Relaxed structures: amorphous SiO2/HfO2 with an oxide layer of 75% Zr and 25% W

Each slab has the added oxide between SiO2 below and HfO2 above. Learned potentials melted, quenched and relaxed it. DFT then relaxed only its middle, for up to 12 steps.

A slab (Hf24O114Si24W2Zr6), relaxed in r2SCAN:
170
Lattice="10.5 0 0 0 10.5 0 0 0 30" pbc="T T F"
O 0.204 5.249 5.438
O 2.096 7.242 5.572
O 9.776 2.42 5.693
O 7.091 1.838 5.839
O 10 7.893 5.794
O 7.37 8.236 5.777
O 4.869 7.239 5.908
O 8.949 10.359 5.902
Si 0.604 6.722 6.059
Si 8.625 1.405 6.325
Si 10.411 3.842 6.275
O 4.255 3.054 6.444
Si 3.409 7.758 6.416
Si 8.78 8.806 6.375
O 3.461 9.398 6.441
Si 6.324 7.329 6.629
Si 5.748 2.313 6.726
O 7.015 5.874 6.819
O 1.421 3.504 6.858
O 5.224 0.851 7.247
O 9.135 4.276 7.188
O 2.651 1.291 7.434
Si 2.862 2.906 7.365
Si 3.783 0.12 7.472
O 6.499 3.457 7.598
Si 7.624 4.631 7.642
O 0.657 6.54 7.676
O 3.221 7.095 7.894
O 8.755 1.414 7.968
O 8.639 8.682 8.024
O 6.136 8.044 8.093
Si 1.826 6.92 8.718
O 3.176 3.6 8.823
O 3.758 9.966 8.933
Si 7.291 8.768 8.983
O 7.843 4.937 9.206
O 7.026 10.352 9.231
Si 8.017 1.103 9.403
O 1.774 8.305 9.582
O 7.05 2.352 9.846
O 2.006 5.75 9.807
Si 2.53 4.27 10.125
Si 2.865 9.378 10.18
O 9.355 2.987 10.275
Si 7.875 3.682 10.263
O 1.311 3.319 10.491
O 7.806 8.38 10.49
O 8.799 0.445 10.694
O 1.95 10.385 11.067
O 4.014 8.79 11.185
Si 0.031 3.059 11.387
O 3.5 4.215 11.422
Si 7.951 9.751 11.454
O 7.51 4.168 11.75
O 6.372 10.096 11.754
O 0.373 1.729 12.24
Si 5.21 9.079 12.231
O 10.096 4.357 12.277
Si 1.708 0.775 12.414
O 3.051 1.728 12.442
O 5.899 7.617 12.543
Si 3.338 3.285 12.746
Si 8.61 4.708 12.825
O 8.295 6.304 12.929
O 8.638 9.602 12.904
O 4.668 3.478 13.63
Si 6.969 6.98 13.551
O 4.683 9.782 13.599
O 2.062 3.753 13.678
O 1.553 10.478 13.81
O 8.455 3.977 14.239
O 3.752 6.56 14.544
O 6.339 5.919 14.624
O 7.346 8.07 14.695
Zr 8.579 9.789 14.89
Si 1.752 3.453 15.239
Zr 4.985 4.498 15.267
O 10.202 8.61 15.296
Zr 4.812 10.319 15.445
O 9.767 0.706 15.599
O 6.785 0.421 15.683
O 0.352 4.118 15.687
O 2.981 9.089 15.744
O 1.818 1.9 15.781
Zr 1.053 10.37 15.79
O 6.578 3.543 15.958
O 3.096 3.931 16.092
Zr 8.923 4.057 16.133
W 3.598 7.357 16.085
O 5.282 8.555 16.29
Hf 6.766 7.128 16.488
O 8.524 5.988 16.581
O 4.594 1.55 16.656
O 2.149 6.467 16.67
O 4.961 6.074 16.776
Hf 10.01 7.528 17.048
O 8.173 8.707 16.957
Hf 6.542 1.933 17.141
O 0.927 8.828 17.458
Hf 2.804 2.349 17.719
O 2.324 0.394 17.811
O 8.323 2.952 17.808
O 0.995 3.024 18.298
O 0.331 5.974 18.281
O 3.602 7.663 18.319
O 9.934 0.317 18.515
O 6.52 0.369 18.628
O 5.951 3.392 18.63
O 6.455 7.534 18.586
O 3.283 4.123 18.726
Hf 2.383 5.949 18.734
Hf 2.242 9.234 18.931
O 9.268 7.842 19.009
Zr 7.708 9.168 18.974
O 3.942 1.872 19.677
Hf 7.661 3.542 19.788
O 1.577 7.483 19.871
Hf 0.3 3.521 20.026
O 9.183 4.877 20.035
Hf 4.988 7.573 19.997
O 3.966 9.385 20.092
Hf 5.226 0.493 20.242
W 10.14 0.481 20.232
Hf 4.713 3.909 20.162
O 3.984 5.875 20.243
Hf 10.257 6.644 20.178
O 9.159 2.177 20.344
O 1.066 9.756 20.474
O 6.471 5.047 20.605
O 1.284 5.186 20.637
O 8.808 9.825 20.602
O 1.107 1.832 20.749
O 6.399 9.031 20.67
O 6.422 2.129 20.78
O 5.192 0.245 22.349
O 10.444 0.247 22.348
O 10.443 3.745 22.345
O 5.193 7.245 22.347
O 10.442 7.251 22.347
O 5.192 3.746 22.35
O 2.472 0.25 22.542
O 7.721 0.243 22.547
O 2.471 3.749 22.544
O 7.719 3.742 22.544
O 7.72 7.247 22.545
O 2.47 7.251 22.539
Hf 1.357 1.999 22.83
Hf 6.606 1.993 22.834
Hf 1.357 5.5 22.827
Hf 6.607 5.494 22.832
Hf 1.354 9 22.828
Hf 6.606 8.995 22.833
Hf 3.94 0.247 23.934
Hf 9.194 0.244 23.936
Hf 3.943 3.748 23.935
Hf 9.194 3.744 23.931
Hf 3.94 7.248 23.93
Hf 9.193 7.247 23.933
O 5.237 1.995 24.307
O 10.488 1.998 24.303
O 5.239 5.499 24.307
O 10.489 5.499 24.301
O 5.231 8.995 24.301
O 10.484 9 24.303
O 2.795 1.999 24.359
O 8.047 1.996 24.361
O 2.797 5.5 24.354
O 8.049 5.494 24.356
O 2.79 8.999 24.358
O 8.042 8.996 24.366

A slab (Hf24O114Si24W2Zr6), relaxed in r2SCAN:
170
Lattice="10.5 0 0 0 10.5 0 0 0 30" pbc="T T F"
O 7.592 0.254 5.47
O 5.003 0.852 5.46
O 8.409 8.034 5.475
O 2.281 0.068 5.746
O 10.147 10.115 5.696
O 7.334 5.437 5.847
O 4.732 4.597 5.91
O 6.743 2.852 6.015
Si 8.635 9.6 5.997
Si 6.46 1.243 6.13
O 3.147 2.494 6.213
O 2.041 4.934 6.183
Si 3.574 0.929 6.258
O 9.927 5.965 6.28
Si 8.407 6.592 6.306
Si 6.264 4.363 6.465
Si 3.355 4.049 6.598
Si 0.918 10.482 6.644
Si 0.693 5.272 7.051
O 0.814 1.424 7.367
O 8.428 9.501 7.607
O 3.861 0.274 7.734
O 6.341 0.931 7.723
O 0.218 3.897 7.716
O 7.872 6.981 7.798
O 0.94 9.397 7.848
O 5.873 8.886 7.913
O 6.105 4.55 8.097
O 3.555 4.084 8.224
O 1.153 6.205 8.279
Si 7.405 8.448 8.302
Si 5.293 10.36 8.375
Si 0.314 2.493 8.457
O 9.287 2.164 8.85
Si 4.897 4.13 9.137
Si 0.794 9.52 9.481
O 5.603 2.788 9.747
Si 1.379 6.781 9.722
O 1.16 2.652 9.833
O 7.493 0.764 9.942
O 2.97 7.127 9.868
O 7.458 8.361 9.902
O 10.11 0.008 10.005
O 5.113 0.17 9.997
O 0.404 8.031 9.98
Si 9.024 1.194 10.148
O 2.235 9.833 10.103
O 4.697 5.157 10.347
Si 6.109 1.438 10.426
O 1.022 5.664 10.815
Si 4.048 6.524 10.906
O 3.479 2.098 10.975
O 5.203 7.601 11.18
Si 1.925 2.49 11.264
Si 6.828 7.869 11.305
Zr 3.207 0.214 11.591
O 8.967 1.85 11.671
O 7.512 6.447 11.722
O 6.335 1.595 12.038
O 1.499 1.15 12.065
Si 1.741 5.366 12.222
O 1.879 3.769 12.256
O 3.19 6.154 12.268
O 7.023 9.049 12.357
O 7.593 3.876 12.557
Si 7.728 2.276 12.675
Si 7.404 5.429 12.976
O 4.456 10.259 13.046
O 0.768 5.909 13.376
O 5.965 5.644 13.667
Zr 6.274 10.166 13.816
O 8.631 5.749 14.005
O 7.623 1.617 14.163
O 10.246 3.65 14.207
Si 10.135 5.329 14.358
O 1.535 1.326 14.743
O 5.462 8.455 14.907
O 7.997 9.255 14.921
Zr 4.821 6.598 14.954
O 2.079 8.627 15.017
O 3.176 5.453 15.139
W 0.517 2.491 15.426
O 6.129 0.287 15.913
O 0.028 5.709 15.858
O 9.615 1.681 16.274
O 6.53 6.394 16.285
O 6.949 3.663 16.437
Zr 7.036 8.768 16.413
Zr 7.448 1.604 16.46
O 1.52 3.529 16.48
Hf 1.947 5.651 16.644
W 2.244 8.969 16.685
O 3.635 7.274 16.837
O 3.616 10.154 16.828
Si 6.953 5.089 17.152
O 0.869 10.074 17.188
O 1.16 7.44 17.445
O 8.018 10.336 17.623
O 8.086 7.838 18.06
O 8.264 5.15 18.221
O 5.787 1.796 18.311
O 5.748 5.179 18.331
O 5.63 8.813 18.3
O 3.154 5.117 18.381
Hf 9.858 0.277 18.474
O 3.286 1.889 18.532
O 0.494 2.001 18.544
O 8.421 2.128 18.498
O 0.459 5.186 18.477
Hf 9.873 7.011 18.619
Hf 4.434 0.096 18.695
Zr 4.418 7.154 18.762
O 3.02 8.801 18.818
Hf 4.549 3.457 18.867
Hf 9.854 3.57 18.984
O 10.195 8.879 19.155
Hf 7.269 8.791 19.768
Hf 7.129 1.685 20.01
Hf 1.928 1.834 20.051
Hf 1.909 5.293 20.078
Hf 7.151 5.346 20.114
O 6.075 7.083 20.113
O 6.03 10.469 20.1
O 0.749 0.221 20.241
O 6.045 3.521 20.242
Hf 1.548 8.883 20.177
O 8.542 0.095 20.349
O 0.791 6.974 20.256
O 0.796 3.587 20.44
O 8.615 6.893 20.412
O 3.332 0.175 20.47
O 3.369 3.587 20.491
O 8.591 3.711 20.529
O 3.389 6.831 20.47
O 2.203 1.804 22.133
O 7.451 1.808 22.144
O 2.2 5.308 22.137
O 7.447 5.31 22.149
O 2.198 8.8 22.133
O 7.446 8.803 22.145
O 4.731 1.804 22.334
O 9.979 1.806 22.338
O 4.73 5.304 22.331
O 9.976 5.306 22.337
O 4.727 8.801 22.339
O 9.974 8.801 22.342
Hf 3.618 0.052 22.616
Hf 8.866 0.053 22.627
Hf 3.616 3.553 22.615
Hf 8.864 3.554 22.63
Hf 3.613 7.052 22.618
Hf 8.86 7.054 22.632
Hf 0.956 1.802 23.721
Hf 6.201 1.802 23.727
Hf 0.951 5.302 23.723
Hf 6.195 5.303 23.731
Hf 0.954 8.8 23.723
Hf 6.199 8.801 23.731
O 2.249 0.05 24.087
O 5.054 0.054 24.15
O 7.496 0.055 24.099
O 2.249 3.549 24.09
O 5.053 3.556 24.147
O 7.496 3.55 24.105
O 5.052 7.05 24.15
O 2.249 7.055 24.097
O 7.496 7.058 24.11
O 10.309 0.053 24.15
O 10.308 3.556 24.152
O 10.307 7.05 24.154

A slab (Hf24O114Si24W2Zr6), relaxed in r2SCAN:
170
Lattice="10.5 0 0 0 10.5 0 0 0 30" pbc="T T F"
O 1.678 7.81 5.376
O 2.26 10.498 5.609
O 1.025 2.388 5.819
O 9.948 6.637 5.841
O 1.518 5.007 5.874
O 4.038 8.484 6.028
O 7.526 5.428 6.147
Si 2.509 8.99 6.134
Si 1.042 6.544 6.158
Si 2.102 1.363 6.484
O 3.497 2.172 6.474
O 5.747 3.474 6.549
O 5.216 6.1 6.509
O 5.687 0.768 6.634
Si 0.705 3.779 6.594
O 9.637 4.157 6.567
Si 9.001 5.64 6.696
Si 6.244 4.941 6.995
Si 4.938 7.596 7.037
Si 4.978 2.168 7.089
O 6.199 8.6 7.309
O 2.074 9.091 7.687
O 1.365 6.654 7.757
Si 6.011 10.142 7.775
O 1.629 1.094 8.033
O 0.963 3.523 8.196
O 8.922 6.267 8.188
O 7.383 0.137 8.443
O 4.189 7.248 8.405
O 9.574 1.588 8.492
O 6.573 4.87 8.602
O 4.911 2.234 8.732
Si 1.471 7.997 8.682
Si 0.591 2.062 8.836
O 4.709 10.22 8.801
O 10.448 8.305 9.109
Si 8.236 1.189 9.311
Si 9.276 7.256 9.45
O 7.474 2.568 9.602
Si 4.6 1.006 9.755
Si 6.732 3.951 9.951
Si 3.765 7.098 9.979
O 2.294 7.774 10.024
O 8.202 8.276 10.165
O 3.646 5.538 10.339
O 0.868 2.113 10.42
O 3.223 1.037 10.543
O 8.793 0.373 10.605
O 9.757 6.284 10.671
O 5.81 0.798 10.788
O 5.383 3.71 10.812
O 7.694 4.738 10.96
O 4.58 7.825 11.194
Si 8.576 9.419 11.308
Si 2.177 1.959 11.364
Si 4.093 4.455 11.463
O 2.885 3.381 11.654
Si 8.718 5.657 11.743
O 7.276 9.704 12.25
Si 6.003 0.184 12.251
O 9.864 9.01 12.257
O 7.917 6.812 12.546
O 1.743 1.208 12.723
Si 4.089 8.365 12.668
O 9.619 4.764 12.776
O 2.476 8.41 12.788
O 4.732 9.868 12.831
O 4.432 5.109 12.881
O 6.138 1.538 13.152
Zr 0.661 8.203 13.547
O 1.398 6.071 13.742
O 4.716 7.57 13.948
Si 7.971 7.08 14.172
W 0.18 4.929 14.321
O 0.996 3.32 14.405
O 9.611 6.91 14.425
Si 5.502 2.042 14.534
Zr 1.29 1.094 14.623
Zr 5.015 5.614 14.737
O 7.457 8.508 14.704
O 3.968 1.598 14.802
O 6.991 5.946 14.786
O 8.715 3.712 14.945
O 9.714 1.135 15.03
O 5.428 3.581 14.975
O 1.103 9.588 14.975
O 6.744 1.443 15.539
W 8.441 2.186 15.705
Zr 5.677 8.679 15.711
O 3.3 4.916 15.864
O 3.907 9.615 16.021
O 0.226 5.221 16.117
Hf 3.498 2.939 16.332
O 2.031 1.227 16.498
O 5.079 6.977 16.544
O 1.986 7.544 17.032
Zr 2.316 9.565 17.048
Hf 1.88 5.562 17.222
O 8.81 2.466 17.4
O 4.929 2.76 17.56
O 6.234 9.086 17.55
O 2.088 3.546 17.737
Zr 5.354 7.659 18.562
O 0.819 9.171 18.742
O 3.456 8.784 18.844
O 0.607 6.011 18.864
O 3.426 6.101 18.89
O 6.893 6.511 18.908
O 3.5 0.869 18.988
O 0.072 1.062 19.008
O 7.093 1.404 19.328
Hf 1.828 2.147 19.253
Hf 1.882 7.591 19.426
Hf 5.165 2.282 19.455
Hf 9.015 2.301 19.491
O 8.57 4.175 19.959
O 0.391 3.313 20.106
O 3.327 3.225 20.153
O 5.685 4.042 20.223
O 5.544 9.1 20.284
O 8.81 9.26 20.352
Hf 7.127 5.504 20.527
Hf 0.139 10.089 20.489
Hf 3.795 5.09 20.625
Hf 10.432 5.182 20.569
Hf 3.637 10.072 20.578
Hf 7.158 10.261 20.611
O 1.859 0.961 21.013
O 1.905 8.873 20.997
O 5.212 1.009 21.099
O 8.935 1.168 21.128
O 1.878 6.094 21.068
O 5.282 6.405 21.105
O 8.903 6.381 21.142
O 0.111 5.113 22.743
O 3.608 5.112 22.74
O 7.11 5.112 22.741
O 0.11 10.367 22.728
O 3.61 10.362 22.729
O 7.107 10.364 22.73
O 0.109 2.393 22.925
O 3.609 2.388 22.924
O 7.109 2.388 22.927
O 0.11 7.639 22.923
O 3.61 7.636 22.935
O 7.111 7.636 22.933
Hf 1.859 1.273 23.211
Hf 5.358 1.272 23.209
Hf 8.86 1.275 23.21
Hf 1.859 6.521 23.224
Hf 5.36 6.522 23.225
Hf 8.86 6.521 23.225
Hf 0.11 3.855 24.323
Hf 3.61 3.854 24.319
Hf 7.109 3.854 24.322
Hf 0.11 9.109 24.31
Hf 3.61 9.11 24.316
Hf 7.111 9.111 24.316
O 1.859 2.705 24.742
O 5.358 2.705 24.74
O 8.859 2.705 24.744
O 1.861 5.147 24.696
O 5.358 5.147 24.694
O 8.858 5.147 24.698
O 1.855 7.96 24.745
O 5.36 7.96 24.748
O 8.863 7.961 24.745
O 1.858 10.4 24.682
O 5.358 10.401 24.683
O 8.856 10.4 24.679

A slab (Hf24O114Si24W2Zr6), relaxed in r2SCAN:
170
Lattice="10.5 0 0 0 10.5 0 0 0 30" pbc="T T F"
O 0.426 2.668 5.399
O 3.056 2.138 5.521
O 5.72 2.302 5.463
O 8.345 2.953 5.551
O 6.562 4.777 6.029
Si 6.883 3.196 6.159
Si 4.426 1.811 6.312
Si 9.728 3.36 6.259
Si 1.737 2.535 6.354
O 10.031 4.957 6.384
O 4.343 6.039 6.354
O 3.531 8.483 6.432
O 1.696 6.511 6.532
O 4.562 0.267 6.688
Si 3.181 6.99 6.934
O 1.871 3.975 7.123
Si 5.746 5.693 7.078
Si 0.891 5.282 7.224
O 1.403 1.349 7.431
O 6.633 6.939 7.566
Si 4.098 9.515 7.555
O 4.299 2.592 7.735
O 6.863 2.815 7.754
O 9.836 2.84 7.813
O 9.449 0.381 8.288
Si 0.095 1.511 8.386
O 5.412 4.876 8.439
O 5.341 8.984 8.444
Si 5.512 3.273 8.554
O 3.284 7.019 8.568
O 7.892 8.933 8.616
O 2.936 9.624 8.706
O 0.522 5.616 8.763
Si 6.588 8.017 8.77
Si 8.537 10.181 9.421
Si 2.836 8.248 9.627
O 0.544 1.794 9.897
O 7.47 0.747 10.032
O 5.495 2.573 9.97
Si 1.175 5.979 10.21
O 6.319 7.338 10.2
O 1.449 7.594 10.18
O 2.507 5.157 10.725
O 9.43 9.644 10.659
Si 6.24 1.418 10.832
O 2.655 0.695 10.987
O 3.606 8.7 10.995
O 5.242 0.229 11.232
Si 1.333 1.565 11.286
O 0.052 5.584 11.298
O 6.247 5.074 11.643
Si 6.677 6.628 11.59
Si 3.762 10.204 11.635
O 8.278 6.738 11.75
O 1.736 2.983 11.937
O 6.621 2.34 12.109
Si 2.756 4.238 12.078
Si 9.816 9.982 12.192
O 0.328 0.741 12.254
O 4.258 3.62 12.296
Si 9.362 5.69 12.339
Si 5.876 3.741 12.505
O 5.946 7.442 12.813
O 8.69 4.35 12.904
O 0.049 8.691 12.862
O 8.489 10.311 13.059
O 3.571 10.27 13.235
O 2.482 5.154 13.39
O 9.869 6.283 13.793
O 6.338 3.902 14.066
Si 10.352 7.805 14.201
Si 6.02 7.303 14.416
O 1.765 1.861 14.497
O 5.812 0.754 14.753
O 7.293 6.408 14.843
Zr 8.381 4.646 14.884
O 1.272 7.534 14.918
Zr 7.758 10.444 14.863
Zr 3.682 0.745 14.96
O 7.963 1.943 15.054
Zr 2.608 6.101 15.14
O 4.546 6.953 15.051
O 9.172 8.463 15.092
O 10.218 3.666 15.251
O 6.41 8.666 15.309
O 4.446 2.693 15.437
W 6.235 2.542 15.676
W 1.153 2.773 15.884
O 2.163 4.263 16.118
O 3.734 9.668 16.106
O 7.104 3.972 16.405
O 9.17 6.052 16.694
Zr 7.944 7.819 16.713
O 2.507 1.518 16.842
O 8.588 10.126 16.788
Zr 4.667 8.181 17.032
O 0.008 1.886 17.11
O 2.812 6.743 17.1
O 6.282 6.688 17.24
O 6.219 1.614 17.273
O 6.352 9.091 17.996
Hf 9.566 0.583 18.265
Hf 2.517 0.578 18.564
O 0.829 4.579 18.635
Hf 9.606 5.778 18.576
O 0.722 9.94 18.647
O 4.048 9.653 18.673
O 4.343 4.623 18.813
O 8.521 7.564 18.793
Hf 5.866 0.486 18.88
O 7.794 4.804 18.904
Hf 2.509 5.961 18.947
O 4.34 7.117 18.867
Hf 5.999 5.871 19.041
O 0.626 7.055 19.081
O 4.121 1.624 19.24
O 7.875 0.137 19.319
O 9.422 2.296 19.636
O 1.607 1.787 19.805
O 6.3 2.186 20.103
Hf 7.684 8.807 20.197
Hf 4.436 3.287 20.282
Hf 0.702 3.389 20.271
Hf 7.868 3.378 20.318
Hf 0.926 8.642 20.288
O 6.215 7.343 20.429
Hf 4.282 8.463 20.362
O 2.579 7.272 20.537
O 2.554 4.398 20.706
O 6.025 4.584 20.814
O 9.568 4.68 20.791
O 9.588 9.382 20.795
O 2.561 9.814 20.75
O 5.886 9.875 20.756
O 0.794 3.379 22.433
O 4.297 3.379 22.43
O 7.804 3.377 22.433
O 0.794 8.631 22.422
O 4.295 8.631 22.423
O 7.8 8.626 22.425
O 0.794 0.658 22.617
O 4.298 0.657 22.619
O 7.797 0.654 22.614
O 0.792 5.905 22.625
O 4.294 5.904 22.626
O 7.797 5.903 22.625
Hf 2.542 4.79 22.916
Hf 6.045 4.792 22.917
Hf 9.544 4.787 22.92
Hf 2.544 10.043 22.903
Hf 6.046 10.04 22.907
Hf 9.545 10.037 22.903
Hf 0.794 2.122 24.012
Hf 4.297 2.126 24.012
Hf 7.798 2.119 24.012
Hf 0.793 7.378 24.009
Hf 4.293 7.379 24.009
Hf 7.795 7.376 24.012
O 2.545 0.976 24.432
O 6.049 0.976 24.435
O 9.543 0.971 24.433
O 2.547 3.417 24.387
O 6.044 3.418 24.387
O 9.546 3.414 24.395
O 2.542 6.229 24.44
O 6.045 6.232 24.439
O 9.543 6.228 24.442
O 2.542 8.671 24.375
O 6.041 8.672 24.381
O 9.545 8.669 24.381

A slab (Hf24O114Si24W2Zr6), relaxed in r2SCAN:
170
Lattice="10.5 0 0 0 10.5 0 0 0 30" pbc="T T F"
O 8.34 2.939 5.383
O 9.342 5.638 5.623
O 2.795 9.296 5.814
O 0.24 7.899 5.947
O 4.373 0.968 5.971
O 0.444 3.66 5.981
Si 9.357 4.074 6.069
O 2.63 5.498 6.088
O 7.881 7.636 6.344
O 5.598 9.187 6.394
O 5.832 3.13 6.512
Si 9.432 7.019 6.49
Si 4.148 9.952 6.519
O 2.979 3.093 6.588
Si 1.805 4.212 6.713
O 5.072 6.774 6.681
Si 1.552 8.604 6.686
Si 4.413 2.364 6.82
Si 7.42 2.819 6.792
Si 6.339 7.835 6.958
Si 3.541 6.37 7.136
O 8.438 3.956 7.467
O 0.802 9.751 7.55
O 2.469 7.542 7.551
O 7.462 1.465 7.725
O 9.897 6.681 8.03
O 3.784 10.035 8.111
O 1.189 4.68 8.17
O 4.423 2.023 8.408
O 3.766 5.393 8.411
O 6.7 7.83 8.535
Si 0.62 0.262 8.789
O 9.77 1.144 8.775
O 1.883 1.278 8.79
Si 3.447 0.871 8.973
Si 0.252 5.694 9.031
Si 8.202 1.289 9.179
Si 3.021 5.614 9.865
O 7.981 2.681 9.979
O 1.508 6.241 9.95
O 9.642 5.137 10.07
O 7.704 0.134 10.165
O 0.63 9.823 10.153
O 3.801 0.535 10.519
O 3.164 4.136 10.581
O 5.521 9.029 10.73
O 3.795 6.601 10.928
O 7.856 7.039 10.86
O 5.625 3.076 11.123
Si 8.709 5.719 11.249
Si 6.733 8.124 11.345
Si 7.234 3.012 11.357
Si 4.474 9.969 11.539
Si 4.214 3.588 11.662
Si 0.433 10.09 11.722
Si 7.99 0.229 11.771
O 7.806 4.468 11.84
O 9.565 0.349 12.042
O 1.52 0.687 12.183
O 7.486 1.702 12.327
O 3.363 9.063 12.321
O 7.543 9.253 12.268
O 9.78 6.206 12.398
Si 4.461 6.524 12.379
O 5.905 7.19 12.415
O 3.436 2.532 12.596
O 4.644 4.87 12.641
O 5.212 0.29 12.75
O 0.453 8.722 12.659
Si 2.225 1.663 13.226
Si 10.258 7.406 13.365
O 1.156 2.662 13.94
O 3.793 6.819 13.855
O 1.015 6.782 14.218
Hf 2.928 8.643 14.214
O 2.906 0.677 14.32
O 8.982 7.707 14.33
O 5.692 2.939 14.457
Hf 5.064 1.025 14.562
Zr 5.149 4.749 14.803
O 9.095 0.584 14.946
Zr 1.166 4.856 14.862
O 6.716 6.108 14.898
O 3.131 4.208 15.007
O 9.949 3.978 15.229
O 4.319 9.492 15.347
Hf 10.28 2.077 15.429
O 6.618 0.399 15.765
W 7.885 7.174 15.797
O 1.754 9.147 15.789
O 4.048 1.699 16.358
O 8.76 8.948 16.496
W 8.188 0.138 16.572
O 8.828 6.035 16.625
O 1.336 1.677 16.67
Zr 2.924 10.466 16.664
O 4.989 4.68 16.825
O 1.501 4.934 16.812
Zr 3.203 3.411 16.96
O 6.646 7.771 17.05
O 9.178 1.625 17.202
O 4.326 9.923 18.308
O 7.312 10.373 18.375
O 1.908 10.343 18.491
O 1.86 3.253 18.593
O 2.067 6.977 18.557
Zr 0.469 1.643 18.722
O 4.277 3.281 18.701
O 9.947 3.567 18.683
O 10.039 6.902 18.733
Hf 5.807 8.628 18.701
O 9.964 10.187 18.667
Hf 5.694 4.713 18.836
Hf 0.794 5.198 18.755
O 4.915 6.787 18.817
Zr 0.81 8.565 19.003
O 6.906 3.117 19.146
O 7.429 5.471 19.677
O 7.369 8.443 20.027
Hf 8.546 10.198 20.035
Hf 8.526 3.549 20.073
Hf 3.364 6.839 20.138
Hf 3.308 10.378 20.141
Hf 8.681 6.863 20.21
Hf 3.088 3.171 20.279
O 2.115 5.114 20.28
O 1.806 1.498 20.355
O 9.392 1.607 20.402
O 2.115 8.628 20.482
O 4.635 4.998 20.627
O 4.649 8.693 20.593
O 9.868 8.653 20.645
O 4.403 1.53 20.69
O 9.848 5.162 20.674
O 3.391 3.353 22.295
O 8.642 3.353 22.285
O 3.392 6.852 22.296
O 8.643 6.852 22.285
O 3.391 10.354 22.296
O 8.642 10.354 22.286
O 0.669 3.35 22.486
O 5.917 3.348 22.491
O 0.67 6.85 22.484
O 5.917 6.847 22.489
O 0.668 10.348 22.487
O 5.916 10.348 22.491
Hf 4.803 1.599 22.782
Hf 10.056 1.599 22.77
Hf 4.803 5.098 22.782
Hf 10.056 5.099 22.77
Hf 4.805 8.598 22.781
Hf 10.056 8.598 22.77
Hf 2.138 3.348 23.878
Hf 7.393 3.347 23.872
Hf 2.138 6.848 23.878
Hf 7.392 6.847 23.871
Hf 2.139 10.347 23.878
Hf 7.393 10.347 23.872
O 8.686 1.601 24.242
O 8.685 5.1 24.241
O 8.685 8.6 24.24
O 0.992 1.598 24.298
O 3.433 1.602 24.255
O 6.246 1.597 24.303
O 0.991 5.099 24.3
O 3.433 5.098 24.254
O 6.245 5.098 24.303
O 0.991 8.597 24.3
O 3.433 8.601 24.252
O 6.245 8.597 24.303
